Hexagonal Y3Co2Zn4 from first principles

Y3Co2Zn4 was derived from Y3Co2In4 (P-6; itself a constructed crystal) by replacing In by Zn.

Structure relaxed by r2SCAN in our DFT code. Relaxed separately: the hybrid HSE06 (our DFT code), PBEsol (our DFT code) and the machine-learned potential PET-OMat-S.

Computing times, on virtual CPUs of a shared AMD EPYC server
Method | k-points | One run
r2SCAN (our DFT code) | 5×5×9 | 60 s on 1 CPU
r2SCAN (GPAW) | 5×5×9 | not given
PBEsol (our DFT code) | 5×5×9 | 30 s on 1 CPU
r2SCAN+rVV10 (our DFT code) | 5×5×9 | 34 s on 1 CPU
rMS-RPBEl (VASP) | 5×5×9 | not given
HSE06 (our DFT code) | 5×5×9 | 59 s on 6 CPUs
PET-OMat-S | n/a | under 1 s on 1 CPU
One run is the wall time to compute the 9-atom cell from scratch, at fixed geometry with those k-points, plus any analysis of its bands, orbitals and charges, which differs between methods.

The properties listed below are for a state with no moment on Co. HSE06 tends to make a metal's bands too wide and its moments too large, so a GGA is often nearer to measurement. The density of states is a broadened average over interpolated bands, and can be 20% or more from the value at the Fermi level itself.

Property | Method and value
Formation energy (eV/atom) | r2SCAN gives −0.223, HSE06 gives −0.119, PBEsol gives −0.287, PET-OMat-S gives −0.305
Volume per atom (Å³) | r2SCAN gives 18.17, HSE06 gives 18.49, PBEsol gives 17.64, PET-OMat-S gives 18.56
Bulk modulus (GPa) | PET-OMat-S gives 76
Density of states at E_F (states/eV per atom) | r2SCAN gives 0.76, HSE06 gives 0.57, PBEsol gives 0.78

It has no band gap in r2SCAN, and the states at the Fermi level are mainly Y d and Co d. It has none in HSE06 either.

At 0 K, PET-OMat-S finds no imaginary vibration in a supercell of 18 atoms.

The crystal is hexagonal (P-6). Its primitive cell in fractional coordinates:
a, b, c = 6.981, 6.981, 3.874 Å; α, β, γ = 90°, 90°, 120°
Co 0 0 0
Co 0.3333 0.6667 0.5
Y 0.5876 0.9795 0
Y 0.0205 0.6081 0
Y 0.3919 0.4124 0
Zn 0.6667 0.3333 0.5
Zn 0.2318 0.9945 0.5
Zn 0.0055 0.2373 0.5
Zn 0.7627 0.7682 0.5